Relaxed surfaces of Sc2Te3 (Fddd)

Miller indices refer to the conventional cell with roughly a = 11.7 Å, b = 8.3 Å, c = 24.9 Å. A slab's termination, or an adsorbate's site, needn't be the most stable one. Unless it was free, the lattice is the bulk crystal's, which may come from another functional.

A (001) slab (8 Sc and 12 Te atoms), relaxed in r2SCAN+rVV10:
20
Lattice="7.1437 0 0 -2.3748 6.7373 0 0 0 25.1749" pbc="T T F"
Te 1.645 0.101 7.343
Te 4.311 3.267 7.343
Sc -0.594 1.684 7.874
Sc 2.978 1.684 9.37
Sc -1.781 5.053 9.397
Te 0.668 3.446 9.61
Te 2.913 6.66 9.61
Te 1.783 0.003 11.504
Te 4.173 3.365 11.504
Sc -0.594 1.684 11.662
Sc -1.781 5.053 13.513
Te 0.596 3.372 13.671
Te 2.985 6.734 13.671
Te 1.855 0.078 15.565
Te 4.101 3.291 15.565
Sc -0.594 1.684 15.778
Sc 1.791 5.053 15.805
Sc -1.781 5.053 17.301
Te 0.458 3.47 17.832
Te 3.124 6.636 17.832

A (100) slab (16 Sc and 24 Te atoms), relaxed in r2SCAN+rVV10:
40
Lattice="8.2543 0 0 -4.1271 12.3422 0 0 0 23.6475" pbc="T T F"
Te 5.247 7.258 7.068
Te -3.183 11.255 7.068
Te 0.963 3.116 7.358
Te 5.227 3.056 7.358
Te 0.967 7.28 7.408
Te 1.097 11.233 7.408
Sc 7.278 1.042 7.631
Sc -1.087 5.129 7.631
Sc 3.212 9.202 7.665
Sc -1.148 9.311 7.665
Sc 1.052 3.106 10.211
Sc 5.139 3.065 10.211
Te 3.092 1.02 10.349
Te 3.099 5.151 10.349
Te 7.23 1.017 10.437
Te -1.039 5.154 10.437
Sc 1.039 7.22 10.364
Sc 1.025 11.293 10.364
Te -1.055 9.259 10.463
Te 3.119 9.255 10.463
Te 1.008 3.087 13.184
Te 5.182 3.084 13.184
Te 5.166 7.189 13.21
Te -3.103 11.325 13.21
Sc 3.102 1.049 13.283
Sc 3.088 5.122 13.283
Te 1.028 7.191 13.298
Te 1.035 11.322 13.298
Sc 3.075 9.236 13.436
Sc -1.012 9.277 13.436
Sc 5.275 3.031 15.983
Sc 0.915 3.14 15.983
Sc 5.214 7.214 16.016
Sc -3.151 11.3 16.016
Te 3.03 1.109 16.24
Te 3.16 5.062 16.24
Te 3.164 9.227 16.29
Te -1.1 9.287 16.29
Te 7.31 1.087 16.579
Te -1.12 5.084 16.579

A (013) slab (32 Sc and 48 Te atoms), relaxed in r2SCAN+rVV10:
80
Lattice="11.6616 0 0 0 17.4823 0 0 0 23.6815" pbc="T T F"
Te 4.464 1.446 7.048
Te 1.367 10.187 7.048
Te 10.234 7.325 7.137
Te 7.259 16.066 7.137
Te 10.13 1.385 7.429
Te 7.245 4.364 7.402
Te 1.491 4.494 7.424
Te 4.411 7.2 7.365
Te 7.362 10.127 7.429
Te 10.248 13.105 7.402
Te 4.34 13.236 7.424
Te 1.42 15.941 7.365
Sc 7.263 1.377 7.633
Sc 10.229 10.118 7.633
Sc 4.324 4.272 7.68
Sc 7.416 7.32 7.662
Sc 1.407 7.363 7.654
Sc 1.507 13.013 7.68
Sc 4.423 16.105 7.654
Sc 10.076 16.061 7.662
Sc 10.213 1.502 10.327
Sc 1.428 4.365 10.3
Sc 7.312 4.358 10.322
Sc 4.389 7.288 10.296
Sc 7.28 10.243 10.327
Sc 4.402 13.106 10.3
Sc 10.18 13.099 10.322
Sc 1.442 16.029 10.296
Te 1.458 1.451 10.411
Te 10.194 4.402 10.381
Te 1.467 7.304 10.445
Te 4.373 10.192 10.411
Te 7.299 13.143 10.381
Te 4.364 16.045 10.445
Te 7.273 1.463 10.45
Te 4.378 4.357 10.483
Te 7.306 7.272 10.46
Te 10.22 10.204 10.45
Te 1.453 13.098 10.483
Te 10.186 16.014 10.46
Te 4.378 1.461 13.198
Te 7.273 4.355 13.231
Te 4.364 7.256 13.236
Te 10.186 7.287 13.222
Te 1.453 10.203 13.198
Te 10.22 13.096 13.231
Te 1.467 15.997 13.236
Te 7.306 16.028 13.222
Te 10.194 1.416 13.301
Te 1.458 4.367 13.271
Te 7.299 10.157 13.301
Te 4.373 13.108 13.271
Sc 1.428 1.453 13.381
Sc 7.312 1.46 13.359
Sc 10.213 4.316 13.354
Sc 1.442 7.271 13.386
Sc 4.402 10.194 13.381
Sc 10.18 10.202 13.359
Sc 7.28 13.057 13.354
Sc 4.389 16.012 13.386
Sc 4.324 1.546 16.001
Sc 7.263 4.441 16.049
Sc 4.423 7.196 16.027
Sc 10.076 7.239 16.02
Sc 1.507 10.287 16.001
Sc 10.229 13.182 16.049
Sc 1.407 15.937 16.027
Sc 7.416 15.98 16.02
Te 1.491 1.324 16.257
Te 7.245 1.454 16.28
Te 10.13 4.433 16.253
Te 1.42 7.36 16.316
Te 4.34 10.065 16.257
Te 10.248 10.195 16.28
Te 7.362 13.174 16.253
Te 4.411 16.101 16.316
Te 7.259 7.235 16.545
Te 10.234 15.976 16.545
Te 4.464 4.372 16.634
Te 1.367 13.113 16.634

A (012) slab (24 Sc and 36 Te atoms), relaxed in r2SCAN+rVV10:
60
Lattice="11.6616 0 0 5.8308 14.848 0 0 0 24.6519" pbc="T T F"
Te 16.308 12.966 6.942
Te 10.013 13.216 7.372
Sc 7.231 12.784 7.772
Te 7.34 10.058 7.939
Te 13.097 10.427 7.979
Sc 4.438 10.504 8.188
Sc 10.145 10.524 8.277
Te 10.279 7.63 8.645
Te 4.331 7.657 8.627
Te 13.001 4.761 8.651
Sc 13.18 7.654 8.902
Te 7.362 4.799 9.205
Te 10.219 1.947 9.342
Sc 10.216 4.77 9.33
Te 4.384 2.045 9.65
Sc 1.382 2.202 9.804
Sc 7.39 2.074 9.938
Sc 10.183 14.059 10.175
Te 13.106 14.01 10.27
Te 7.249 14.152 10.265
Sc 13.12 11.131 10.837
Te 4.375 11.135 10.946
Te 10.206 11.13 11.011
Sc 4.406 8.267 11.439
Te 7.318 8.272 11.549
Sc 10.205 8.261 11.511
Te 13.128 8.28 11.636
Te 4.359 5.4 11.958
Sc 7.29 5.424 12.037
Te 10.247 5.379 12.093
Sc 4.372 2.541 12.615
Te 1.415 2.586 12.559
Te 7.303 2.565 12.694
Te 16.026 14.533 13.016
Te 10.174 14.541 13.103
Sc 7.287 14.552 13.141
Sc 13.086 14.546 13.213
Te 7.287 11.683 13.641
Te 13.117 11.677 13.706
Sc 16.034 11.682 13.815
Te 10.244 8.661 14.387
Te 4.386 8.803 14.382
Sc 7.309 8.754 14.477
Sc 4.272 5.891 14.714
Sc 10.279 5.763 14.848
Te 7.278 5.92 15.002
Sc 1.446 3.195 15.322
Te 13.105 6.018 15.31
Te 4.3 3.166 15.447
Sc 10.143 0.311 15.75
Te 1.382 0.335 16.007
Te 7.331 0.308 16.025
Te 10.322 3.204 16
Sc 7.348 12.289 16.375
Sc 13.055 12.309 16.464
Te 16.057 12.386 16.673
Te 10.152 12.755 16.713
Sc 10.261 10.029 16.88
Te 7.48 9.597 17.28
Te 12.846 9.847 17.71
